Relaxed point defects in Ba5Sn4O13 (I4/mmm)

Each is one defect in a periodic cell, named by the atoms that it adds and removes. Nearby atoms may have rearranged, and its site needn't be the most stable one. Unless it was free, the lattice is the bulk crystal's, which may come from another functional.

Ba in place of one Sn atom (Ba26O65Sn19, charge -2), relaxed in r2SCAN:
110
Lattice="8.2803 -4.1401 0 4.1401 8.2803 0 2.0701 -2.0701 19.0466" pbc="T T T"
O 8.212 -1.796 2.041
O 2.35 0.064 2.039
O 10.075 4.049 2.046
O 4.21 5.934 2.043
Ba 8.282 -4.14 2.088
O 4.152 -2.074 2.062
Sn 4.259 -0.02 2.067
O 10.351 0.001 2.062
O 6.223 0.056 2.07
Sn 8.3 0.114 2.067
O 4.218 2.058 2.068
O 8.192 2.078 2.068
Sn 4.124 4.024 2.067
O 6.201 4.085 2.066
Sn 8.167 4.154 2.068
Ba 6.233 -2.095 4.13
Ba 2.051 2.048 4.13
Ba 10.376 2.089 4.13
Ba 6.192 6.23 4.127
O 4.199 -0.018 4.198
O 8.299 0.054 4.199
Ba 6.211 2.068 4.163
O 4.125 4.08 4.199
O 8.221 4.155 4.198
O 8.283 -4.14 4.464
O 4.143 -2.072 6.239
Sn 4.157 -0.007 6.25
O 6.225 -0.003 6.241
Sn 8.288 0.01 6.249
O 10.352 -0.003 6.24
O 4.14 2.056 6.242
O 8.283 2.079 6.24
Sn 4.134 4.124 6.249
O 6.2 4.139 6.241
Sn 8.269 4.143 6.249
O 8.288 -2.04 6.332
O 2.105 -0.007 6.328
O 10.321 4.142 6.329
O 4.136 6.177 6.328
Sn 8.284 -4.141 6.388
Ba 6.212 2.069 8.146
Ba 10.38 -2.053 8.156
Ba 6.192 -2.045 8.156
Ba 10.324 2.049 8.155
Ba 6.233 6.18 8.15
O 4.196 -0.009 8.324
O 8.289 0.052 8.324
O 4.132 4.087 8.323
O 8.231 4.145 8.323
O 8.283 -4.142 8.396
O 6.213 -2.074 10.781
O 10.356 -2.07 10.782
O 6.207 2.069 10.777
O 10.353 2.073 10.781
O 6.21 6.21 10.765
Ba 8.277 -4.135 10.949
Ba 4.145 0.006 10.92
Ba 8.28 -0.001 10.922
Ba 4.138 4.136 10.92
Ba 8.287 4.133 10.92
O 10.354 -4.141 12.847
O 4.141 -2.07 12.836
Sn 6.21 -2.068 12.831
O 8.284 -2.066 12.841
Sn 10.354 -2.068 12.831
O 6.21 -0.002 12.832
O 10.352 0.002 12.832
O 4.142 2.072 12.836
Sn 6.211 2.069 12.827
O 8.278 2.067 12.83
Sn 10.349 2.068 12.831
O 12.422 2.068 12.848
O 6.213 4.14 12.837
O 10.349 4.14 12.844
Sn 6.212 6.209 12.801
O 6.217 6.208 14.831
Ba 8.27 -4.125 14.92
O 6.236 -2.076 14.872
O 10.362 -2.04 14.872
Ba 4.156 0.01 14.915
Ba 8.281 -0.001 14.917
Ba 12.407 -0.011 14.915
O 6.205 2.041 14.87
O 10.318 2.075 14.872
Ba 8.293 4.124 14.915
O 12.389 2.074 16.85
Sn 6.212 6.209 16.829
O 10.355 -4.109 16.852
O 4.173 -2.073 16.859
Sn 6.224 -2.075 16.948
O 8.291 -2.069 16.9
Sn 10.357 -2.058 16.948
O 6.213 -0.009 16.902
O 10.351 0.009 16.903
O 4.142 2.068 16.917
Sn 6.206 2.057 16.947
O 8.272 2.068 16.904
Sn 10.338 2.074 16.949
O 6.208 4.107 16.854
O 10.351 4.14 16.918
O 6.206 6.209 18.747
Ba 8.305 -4.167 19.035
O 6.296 -2.08 18.98
O 10.362 -1.993 18.979
Ba 4.114 -0.023 19.034
Ba 8.282 -0.001 18.997
Ba 12.449 0.021 19.035
O 6.2 1.99 18.979
O 10.274 2.08 18.981
Ba 8.259 4.165 19.037

Ba in place of one Sn atom (Ba26O65Sn19, charge -1, atomic moments summing to 0.9 μB), loosely relaxed in r2SCAN:
110
Lattice="8.2803 -4.1401 0 4.1401 8.2803 0 2.0701 -2.0701 19.0466" pbc="T T T"
O 8.086 -1.779 2.048
Ba 8.433 -4.101 2.076
O 4.278 -2.079 2.055
O 2.444 -0.588 2.051
O 10.324 -0.065 2.06
Sn 4.293 0.035 2.067
Sn 8.301 0.127 2.066
O 6.238 0.294 2.061
O 3.911 2.023 2.066
O 8.407 2.105 2.067
Sn 4.097 4.02 2.067
O 6.187 4.013 2.062
Sn 8.188 4.118 2.069
O 10.137 4.309 2.058
O 4.07 5.949 2.052
Ba 10.4 2.096 4.139
Ba 6.257 -2.092 4.162
O 4.199 0.015 4.167
O 8.289 0.063 4.198
Ba 2.033 2.111 4.219
Ba 6.221 2.078 4.21
O 4.142 4.064 4.194
O 8.212 4.145 4.176
Ba 6.168 6.162 4.211
O 8.276 -4.134 4.445
O 4.134 -2.072 6.207
Sn 4.152 -0.007 6.236
O 6.217 0.006 6.24
O 10.352 -0.006 6.206
O 4.133 2.056 6.235
O 8.278 2.086 6.236
O 8.287 -2.035 6.325
O 2.102 -0.004 6.305
Sn 8.283 0.021 6.256
Sn 4.135 4.121 6.265
O 6.204 4.128 6.254
Sn 8.278 4.143 6.25
O 10.324 4.145 6.307
O 4.145 6.173 6.311
Sn 8.284 -4.14 6.379
Ba 10.375 -2.056 8.17
Ba 6.185 -2.043 8.161
Ba 6.21 2.067 8.159
Ba 10.327 2.051 8.161
Ba 6.24 6.187 8.161
O 4.182 -0.014 8.308
O 8.295 0.056 8.319
O 4.121 4.089 8.324
O 8.248 4.155 8.317
O 8.282 -4.145 8.385
O 6.215 -2.066 10.782
O 10.35 -2.07 10.783
O 6.212 2.068 10.778
O 10.348 2.074 10.782
O 6.21 6.215 10.764
Ba 4.145 0.006 10.918
Ba 8.281 0.001 10.926
Ba 4.134 4.139 10.924
Ba 8.287 4.136 10.92
Ba 8.275 -4.131 10.951
O 4.139 -2.066 12.842
Sn 6.21 -2.066 12.832
Sn 10.353 -2.066 12.831
O 6.209 0 12.842
O 10.351 0.005 12.842
O 4.141 2.073 12.835
Sn 6.209 2.072 12.826
O 8.277 2.07 12.846
Sn 10.348 2.071 12.831
O 12.422 2.069 12.848
O 6.212 4.142 12.841
O 10.348 4.143 12.844
Sn 6.211 6.211 12.799
O 10.353 -4.138 12.855
O 8.284 -2.064 12.853
O 6.211 6.204 14.835
Ba 8.268 -4.124 14.907
O 6.23 -2.082 14.88
O 10.37 -2.034 14.878
Ba 4.152 0.009 14.899
Ba 8.279 0.001 14.902
Ba 12.408 -0.007 14.905
O 6.19 2.046 14.873
O 10.332 2.087 14.877
Ba 8.295 4.129 14.897
Sn 6.212 6.211 16.827
O 10.354 -4.102 16.855
O 4.17 -2.071 16.869
O 8.281 -2.062 16.908
Sn 10.35 -2.048 16.941
O 6.204 -0.008 16.913
O 10.345 0.014 16.91
Sn 6.206 2.055 16.935
O 8.276 2.059 16.899
Sn 10.346 2.073 16.946
O 12.391 2.076 16.87
O 6.214 4.105 16.869
O 10.341 4.14 16.95
Sn 6.217 -2.074 16.953
O 4.141 2.066 16.959
O 6.209 6.218 18.752
Ba 4.102 0.038 18.943
Ba 8.29 0.007 18.95
Ba 8.238 4.093 18.945
Ba 8.326 -4.161 18.998
O 6.275 -2.044 19.007
O 10.355 -1.988 18.98
Ba 12.469 0.027 19.023
O 6.216 1.981 18.986
O 10.277 2.067 19.003

Sn in place of one O atom (Ba25O64Sn21, charge +2), relaxed in r2SCAN:
110
Lattice="8.2803 -4.1401 0 4.1401 8.2803 0 2.0701 -2.0701 19.0466" pbc="T T T"
Sn 8.304 -4.173 1.967
O 8.311 -2.098 2.016
Sn 4.169 -0.015 2.01
O 6.242 -0.028 2.024
Sn 8.291 -0.039 2.03
O 4.149 2.053 2.011
Sn 4.171 4.119 2.012
Sn 8.335 4.101 2.03
O 10.378 4.096 1.983
O 4.182 -2.103 2.057
O 2.09 -0.036 2.104
O 10.36 -0.002 2.064
O 8.301 2.031 2.121
O 6.262 4.097 2.08
O 4.184 6.184 2.084
O 8.113 -4.063 3.997
Ba 10.323 1.988 4.043
Ba 2.127 2.093 3.984
Ba 6.333 6.086 3.979
Ba 6.21 -2.064 4.06
O 4.286 -0.003 4.051
Ba 6.26 2.051 4.067
O 4.153 4.053 4.062
O 8.268 -0.133 4.168
O 8.432 4.145 4.164
O 2.167 -0.019 5.816
Sn 8.492 -4.36 5.853
O 4.141 6.086 6.002
Sn 4.145 0.033 6.077
O 4.164 2.068 6.144
Sn 4.163 4.084 6.109
O 6.245 4.134 6.133
O 4.171 -2.042 6.215
O 10.333 -0.083 6.174
Sn 8.255 -0.025 6.233
O 6.193 0.077 6.242
O 8.339 2.068 6.187
Sn 8.323 4.154 6.242
O 8.187 -2.138 6.528
O 10.42 4.122 6.514
Sn 7.644 -3.577 8.106
Ba 6.243 2.186 8.133
Ba 6.204 6.118 8.113
Ba 10.531 -1.947 8.173
O 3.838 0.129 8.177
Ba 10.23 1.841 8.176
O 4.14 4.163 8.202
O 8.238 0.083 8.302
O 8.172 4.203 8.296
Ba 5.726 -1.43 8.421
O 10.331 -2.073 10.81
O 6.173 2.032 10.778
O 10.383 2.079 10.794
O 6.195 6.247 10.781
O 6.161 -2.005 10.87
Ba 8.254 -0.02 10.993
Ba 8.318 4.142 10.956
Ba 4.159 4.163 10.977
Ba 4.052 0.066 11.062
Ba 8.283 -4.136 11.202
O 6.216 4.136 12.837
O 10.356 -4.134 12.922
O 4.125 -2.064 12.898
O 8.273 -2.063 12.918
Sn 6.187 -2.047 12.906
Sn 10.347 -2.043 12.888
O 6.189 0.016 12.92
O 10.346 0.007 12.868
O 4.133 2.092 12.88
Sn 6.211 2.073 12.854
O 8.279 2.07 12.851
Sn 10.339 2.062 12.869
O 12.422 2.055 12.903
O 10.35 4.143 12.906
Sn 6.217 6.194 12.867
O 6.211 -2.074 14.939
O 10.357 -2.062 14.932
O 6.219 2.086 14.915
O 10.345 2.06 14.921
O 6.208 6.189 14.919
Ba 8.284 -4.148 14.996
Ba 4.14 0.004 14.97
Ba 8.279 0.003 14.964
Ba 12.427 -0.004 14.956
Ba 8.285 4.129 14.954
O 10.356 -4.151 16.985
O 4.151 -2.078 16.976
Sn 6.217 -2.079 16.979
O 8.287 -2.079 16.993
Sn 10.36 -2.077 16.979
O 6.225 -0.007 16.992
O 10.364 -0.011 16.981
O 4.153 2.052 16.986
Sn 6.223 2.063 16.967
O 8.29 2.061 16.983
Sn 10.359 2.054 16.974
O 12.43 2.059 16.99
O 6.219 4.128 16.984
O 10.36 4.126 16.988
Sn 6.223 6.194 16.96
Ba 8.295 -4.159 19.009
O 6.207 -2.102 19.029
O 10.377 -2.065 19.031
Ba 4.157 -0.008 19.002
Ba 8.302 -0.016 19.017
Ba 12.432 -0.027 19.006
O 10.348 2.029 19.034
O 6.235 2.073 19.03
Ba 8.31 4.112 19.004
O 6.257 6.179 19.005

Sn in place of one O atom (Ba25O64Sn21, charge +4), loosely relaxed in r2SCAN:
110
Lattice="8.2803 -4.1401 0 4.1401 8.2803 0 2.0701 -2.0701 19.0466" pbc="T T T"
Sn 8.299 -4.142 1.981
O 8.286 -2.07 2.046
O 2.082 0.001 2.032
Sn 4.143 0.007 2.017
Sn 8.292 -0.004 2.005
Sn 4.172 4.146 2.018
Sn 8.308 4.137 2.02
O 10.37 4.136 2.042
O 4.162 6.209 2.041
O 4.162 -2.068 2.066
O 6.212 0.007 2.09
O 10.377 -0.003 2.078
O 4.16 2.079 2.092
O 8.306 2.064 2.071
O 6.243 4.144 2.07
O 8.293 -4.156 4.033
Ba 6.199 -2.042 3.978
Ba 10.363 2.039 3.976
Ba 2.103 2.097 3.994
Ba 6.247 2.079 4.03
Ba 6.262 6.183 4.009
O 4.042 -0.029 4.115
O 8.303 -0.035 4.079
O 4.239 4.209 4.122
O 8.361 4.151 4.125
Sn 8.274 -4.149 5.982
O 6.218 0.093 6.049
O 10.383 -0.097 6.062
Sn 4.103 0.042 6.121
Sn 8.295 -0.014 6.077
O 4.159 2.079 6.124
Sn 4.223 4.123 6.132
O 4.167 -2.068 6.221
O 8.351 2.082 6.186
Sn 8.381 4.137 6.158
O 8.274 -2.13 6.268
O 6.32 4.145 6.31
O 4.182 6.249 6.32
O 1.985 -0.011 6.392
O 10.43 4.125 6.355
Ba 6.17 -1.607 7.946
Ba 10.329 1.621 7.94
Ba 10.439 -2.047 8.103
Ba 6.231 2.091 8.105
Ba 6.307 6.15 8.137
O 8.284 -0.015 8.162
O 4.152 0.079 8.193
O 4.15 4.077 8.201
O 8.545 4.162 8.429
Sn 10.427 4.147 9.421
O 6.122 -2.42 10.667
O 10.254 2.428 10.661
O 10.374 -2.109 10.799
O 6.159 2.082 10.801
Ba 4.11 0.01 10.946
Ba 8.272 0.012 10.928
Ba 4.166 4.124 10.945
O 6.193 6.228 10.851
Ba 7.966 4.128 11.138
Ba 8.593 -4.134 11.254
O 6.194 -0.077 12.681
O 10.348 0.077 12.666
O 8.271 -2.032 12.809
O 8.267 2.04 12.83
O 12.398 2.076 12.845
O 4.141 -2.095 12.867
Sn 6.194 -2.118 12.891
Sn 10.376 -2.007 12.881
Sn 6.176 2.013 12.88
O 4.134 2.075 12.861
Sn 10.332 2.117 12.891
O 6.129 4.122 12.946
O 10.372 4.139 12.937
Sn 6.21 6.2 12.947
O 2.151 0.014 12.981
O 6.221 -2.029 14.92
O 10.328 -1.966 14.899
O 6.218 1.978 14.901
O 10.343 2.025 14.919
O 6.198 6.2 14.945
Ba 8.281 -4.128 15.026
Ba 4.136 -0.007 14.989
Ba 8.274 -0.001 14.98
Ba 12.424 0.008 14.988
Ba 8.277 4.124 15.015
O 10.361 -4.129 16.948
O 4.144 -2.077 16.97
Sn 6.215 -2.066 16.982
O 8.287 -2.076 16.972
Sn 10.355 -2.058 16.974
O 6.221 -0.003 16.996
O 10.349 0.003 16.999
O 4.143 2.071 16.958
Sn 6.213 2.059 16.978
O 8.281 2.073 16.967
Sn 10.351 2.066 16.982
O 12.424 2.078 16.975
O 6.208 4.127 16.952
O 10.353 4.14 16.954
Sn 6.215 6.208 16.984
Ba 8.283 -4.136 19.012
O 2.078 -2.069 19.011
O 6.229 -2.072 19.031
O 10.362 -2.072 19.027
Ba 4.154 0.006 19.009
Ba 8.292 0.002 19.018
Ba 12.431 -0.004 19.01
O 6.222 2.065 19.03
O 10.354 2.08 19.03
Ba 8.298 4.134 19.015

Sn in place of one O atom (Ba25O64Sn21, charge -2), loosely relaxed in r2SCAN:
110
Lattice="8.2803 -4.1401 0 4.1401 8.2803 0 2.0701 -2.0701 19.0466" pbc="T T T"
Ba 5.956 -1.767 -0.002
O 8.174 -0.204 0.003
O 4.067 0.068 -0.001
Ba 6.216 2.113 0
Sn 11.732 4.05 0.013
O 8.292 2.041 2.032
O 4.138 6.158 2.037
O 4.122 -2.043 2.097
O 10.335 -0.082 2.116
O 6.183 0.033 2.106
O 4.171 2.086 2.146
Sn 4.16 4.132 2.101
O 6.248 4.129 2.074
Sn 8.337 4.136 2.097
O 2.131 0.037 2.229
Sn 4.129 0.033 2.15
Sn 8.249 -0.027 2.16
Sn 8.335 -4.066 2.393
O 8.272 -2.005 2.472
O 10.305 4.194 2.564
Ba 6.16 -2.019 4.212
O 4.171 0.011 4.236
O 8.26 0.153 4.234
Ba 2.128 2.12 4.208
Ba 6.221 2.103 4.154
Ba 10.352 2.061 4.161
O 8.141 4.114 4.222
O 4.155 4.175 4.22
Ba 6.247 6.173 4.155
O 8.414 -4.286 4.339
O 4.136 -2.056 6.241
O 8.283 -2.055 6.201
O 10.354 0.005 6.239
O 4.154 2.087 6.244
O 10.358 4.159 6.214
Sn 8.292 -4.128 6.324
O 2.085 0.027 6.315
Sn 4.144 0.019 6.279
O 6.216 0.027 6.274
Sn 8.282 0.018 6.267
O 8.293 2.086 6.298
O 12.419 2.079 6.333
Sn 8.285 4.147 6.256
Sn 4.147 4.16 6.278
O 6.208 4.154 6.284
Ba 6.209 -2.055 8.142
Ba 6.213 2.085 8.143
Ba 10.347 2.079 8.148
Ba 6.23 6.214 8.139
Ba 10.357 -2.045 8.152
O 4.168 0.011 8.328
O 8.301 -0.011 8.317
O 4.123 4.118 8.33
O 8.301 4.173 8.311
O 8.256 -4.084 8.351
O 6.229 -2.066 10.718
O 10.365 -2.088 10.731
O 6.197 2.044 10.718
O 10.367 2.086 10.734
O 6.182 6.241 10.699
Ba 8.277 -4.136 10.916
Ba 4.143 0.018 10.899
Ba 8.278 0.001 10.901
Ba 4.134 4.142 10.905
Ba 8.298 4.135 10.895
O 4.15 -2.062 12.733
O 6.21 4.136 12.73
Sn 6.215 6.209 12.725
O 10.35 -4.138 12.836
Sn 6.209 -2.063 12.768
O 8.281 -2.056 12.773
Sn 10.348 -2.065 12.779
O 6.218 0.004 12.799
O 10.356 0.003 12.757
O 4.14 2.064 12.807
Sn 6.214 2.077 12.769
O 8.275 2.069 12.759
Sn 10.349 2.065 12.789
O 12.422 2.072 12.837
O 10.343 4.143 12.801
O 6.339 6.082 14.712
Ba 8.234 -4.109 14.839
O 6.237 -2.073 14.81
O 10.327 -1.953 14.813
Ba 4.183 0.033 14.841
O 10.21 2.036 14.824
O 6.225 2.076 14.822
Ba 8.288 0.014 14.89
Ba 12.415 -0.026 14.882
Ba 8.311 4.093 14.886
O 12.375 2.099 16.493
O 10.332 -4.098 16.626
Sn 6.26 6.247 16.663
O 4.199 -2.05 16.818
Sn 10.313 -2.111 16.888
Sn 6.198 -2.047 16.894
O 8.25 -2.045 16.939
O 6.233 0.004 16.896
O 4.122 1.979 16.924
Sn 6.228 2.048 16.936
Sn 10.402 2.054 16.945
O 10.337 4.156 16.945
O 10.355 -0.042 17.006
O 8.316 2.045 16.968
O 6.212 4.07 16.956
Ba 12.224 -0.497 19.039
Ba 4.195 -0.039 19.042
O 6.212 1.97 19.038
O 10.325 2.119 19.043
Ba 8.299 4.067 19.042

Sn in place of one O atom (Ba25O64Sn21, charge +3, atomic moments summing to 0.7 μB), loosely relaxed in r2SCAN:
110
Lattice="8.2803 -4.1401 0 4.1401 8.2803 0 2.0701 -2.0701 19.0466" pbc="T T T"
Sn 8.301 -4.141 2.022
O 2.083 -0.004 2.045
Sn 4.155 0.004 2.016
Sn 8.303 0 2.007
O 8.312 2.072 2.043
Sn 4.174 4.141 2.02
O 6.243 4.145 2.044
Sn 8.306 4.141 2.025
O 4.162 6.212 2.049
O 4.166 -2.069 2.051
O 8.296 -2.072 2.055
O 6.227 0.003 2.055
O 10.382 0.001 2.063
O 4.162 2.072 2.055
O 10.375 4.141 2.05
Ba 6.224 -2.056 4.014
Ba 2.1 2.081 4.027
Ba 6.252 2.072 4.027
Ba 10.387 2.054 4.01
Ba 6.254 6.205 4.043
O 8.284 -4.156 4.101
O 4.114 -0.023 4.084
O 8.31 0.01 4.063
O 8.339 4.146 4.113
O 4.25 4.167 4.095
Sn 8.299 -4.146 6.114
O 10.401 -0.095 6.057
Sn 4.148 0.037 6.114
Sn 8.316 0.003 6.078
O 6.237 0.104 6.058
O 4.192 2.078 6.124
Sn 4.236 4.106 6.128
O 4.187 -2.069 6.222
O 8.279 -2.059 6.179
O 8.358 2.079 6.194
Sn 8.372 4.14 6.162
O 4.207 6.173 6.231
O 2.096 -0.002 6.252
O 6.331 4.14 6.304
O 10.386 4.121 6.334
Ba 6.216 -1.633 7.927
Ba 10.385 1.634 7.926
Ba 10.447 -2.065 8.069
Ba 6.234 2.098 8.116
Ba 6.303 6.18 8.105
O 8.306 0.002 8.184
O 4.19 0.068 8.212
O 4.156 4.063 8.22
O 8.456 4.158 8.481
Sn 10.342 4.14 9.452
O 6.082 -2.38 10.691
O 10.212 2.377 10.693
O 10.373 -2.109 10.792
O 6.153 2.086 10.814
Ba 4.122 0.005 10.932
Ba 8.271 0.017 10.919
Ba 4.146 4.119 10.931
O 6.188 6.227 10.853
Ba 8.597 -4.133 11.186
Ba 7.914 4.131 11.174
O 6.191 -0.071 12.704
O 10.338 0.065 12.691
O 8.263 -2.048 12.8
O 12.387 2.092 12.839
O 4.121 -2.091 12.894
Sn 6.183 -2.115 12.874
Sn 10.362 -2.017 12.872
Sn 6.162 2.011 12.884
O 8.25 2.042 12.859
O 4.121 2.068 12.874
Sn 10.321 2.113 12.878
O 10.351 4.14 12.927
Sn 6.19 6.209 12.948
O 2.129 0.014 12.976
O 6.102 4.126 12.966
O 6.22 -2.032 14.913
O 10.318 -1.977 14.899
O 6.208 1.983 14.908
O 10.342 2.029 14.915
Ba 8.272 -4.128 15.014
Ba 4.13 -0.008 14.985
Ba 8.271 -0.001 14.974
Ba 12.412 0.008 14.986
Ba 8.269 4.127 15.013
O 6.184 6.207 14.954
O 10.358 -4.129 16.948
O 10.349 4.141 16.946
O 4.14 -2.075 16.967
Sn 6.212 -2.066 16.979
O 8.285 -2.076 16.97
Sn 10.353 -2.059 16.974
O 6.219 -0.003 16.992
O 10.345 0.003 16.994
O 4.141 2.071 16.952
Sn 6.21 2.061 16.979
O 8.279 2.073 16.964
Sn 10.349 2.068 16.982
O 12.421 2.078 16.976
O 6.206 4.131 16.953
Sn 6.211 6.21 16.998
Ba 8.287 -4.137 19.028
O 2.079 -2.067 19.028
O 6.221 -2.079 19.022
O 10.37 -2.079 19.02
Ba 4.154 0.002 19.028
Ba 8.293 0.002 19.027
Ba 12.432 0.001 19.026
O 6.219 2.074 19.024
O 10.361 2.084 19.025
Ba 8.295 4.136 19.033

Sn in place of one Ba atom (Ba24O65Sn21, charge +2), loosely relaxed in r2SCAN:
110
Lattice="8.2803 -4.1401 0 4.1401 8.2803 0 2.0701 -2.0701 19.0466" pbc="T T T"
Ba 6.202 -2.064 0.011
Ba 2.072 2.078 0
Ba 6.21 2.068 0.014
Ba 10.345 2.065 0
Ba 6.22 6.206 0.001
Sn 8.282 -4.142 1.995
O 8.272 -2.071 2.022
O 10.352 4.133 2.02
O 4.143 6.209 2.034
O 4.139 -2.071 2.058
O 2.068 0.007 2.051
Sn 4.129 0.006 2.067
O 6.199 0 2.088
Sn 8.275 -0.008 2.066
O 10.352 -0.004 2.064
O 4.143 2.082 2.095
O 8.28 2.06 2.111
Sn 4.145 4.149 2.068
O 6.217 4.143 2.098
Sn 8.288 4.133 2.065
O 8.267 -4.136 4.034
Ba 6.184 -2.041 4.093
O 8.297 -0.072 4.148
O 4.084 -0.02 4.148
Ba 10.321 2.043 4.092
Ba 2.098 2.096 4.093
Ba 6.21 2.07 4.128
O 4.121 4.203 4.149
O 8.349 4.164 4.147
Ba 6.237 6.181 4.095
Sn 8.28 -4.142 6.001
O 4.141 -2.07 6.198
Sn 4.142 -0.004 6.215
O 6.221 -0.015 6.166
Sn 8.286 0 6.216
O 10.35 0 6.195
O 4.123 2.059 6.162
O 8.296 2.079 6.159
Sn 4.134 4.138 6.215
Sn 8.281 4.144 6.215
O 6.201 4.153 6.162
O 8.286 -2.142 6.325
O 2.001 -0.006 6.317
O 12.416 2.139 6.321
O 10.42 4.143 6.328
Ba 6.211 2.07 8.124
Ba 6.206 -2.071 8.216
Ba 10.347 -2.063 8.217
Ba 10.353 2.06 8.217
Ba 6.217 6.208 8.213
O 4.147 0.011 8.258
O 8.271 0.013 8.259
O 4.15 4.129 8.258
O 8.271 4.128 8.258
O 8.28 -4.137 9.556
O 6.013 -1.919 10.809
O 10.499 -1.871 10.807
O 10.199 1.871 10.808
O 6.211 2.071 10.808
O 6.41 6.058 10.805
Ba 4.115 0.021 10.869
Ba 8.259 -0.029 10.868
Ba 8.308 4.118 10.868
Ba 4.161 4.168 10.867
Sn 8.281 -4.141 11.495
O 10.133 -4.146 12.559
O 8.287 -2.29 12.563
O 12.416 2.288 12.56
O 10.57 4.145 12.561
Sn 6.173 -2.018 12.818
Sn 10.403 -2.031 12.816
Sn 10.298 2.031 12.817
Sn 6.251 6.156 12.813
O 6.326 0.007 12.94
O 4.148 1.956 12.936
Sn 6.211 2.07 12.854
O 8.273 2.185 12.94
O 6.096 4.133 12.94
O 4.141 -2.069 13.035
O 10.352 0 13.034
O 6.327 -2.153 14.868
O 10.273 -2.184 14.868
O 6.206 2.07 14.931
O 10.43 2.188 14.868
O 6.091 6.292 14.863
Ba 8.279 -4.138 15.033
Ba 4.163 0.012 14.971
Ba 8.272 0.022 14.972
Ba 12.427 -0.023 14.972
Ba 8.26 4.131 14.971
O 4.142 -2.069 16.898
O 6.192 -0.009 16.946
O 10.35 0.001 16.902
O 8.291 2.052 16.943
O 6.228 4.15 16.944
O 10.354 -4.136 16.997
Sn 6.212 -2.073 16.976
O 8.279 -2.064 16.997
Sn 10.342 -2.068 16.976
O 4.13 2.089 16.957
Sn 6.213 2.07 16.98
Sn 10.354 2.07 16.976
O 12.418 2.068 17
O 10.346 4.141 17.006
Sn 6.209 6.218 16.96
O 2.104 -2.081 19.004
O 6.194 -2.05 19.042
O 10.346 -2.029 19.042
O 10.326 2.031 19.041
O 6.224 2.059 19.034
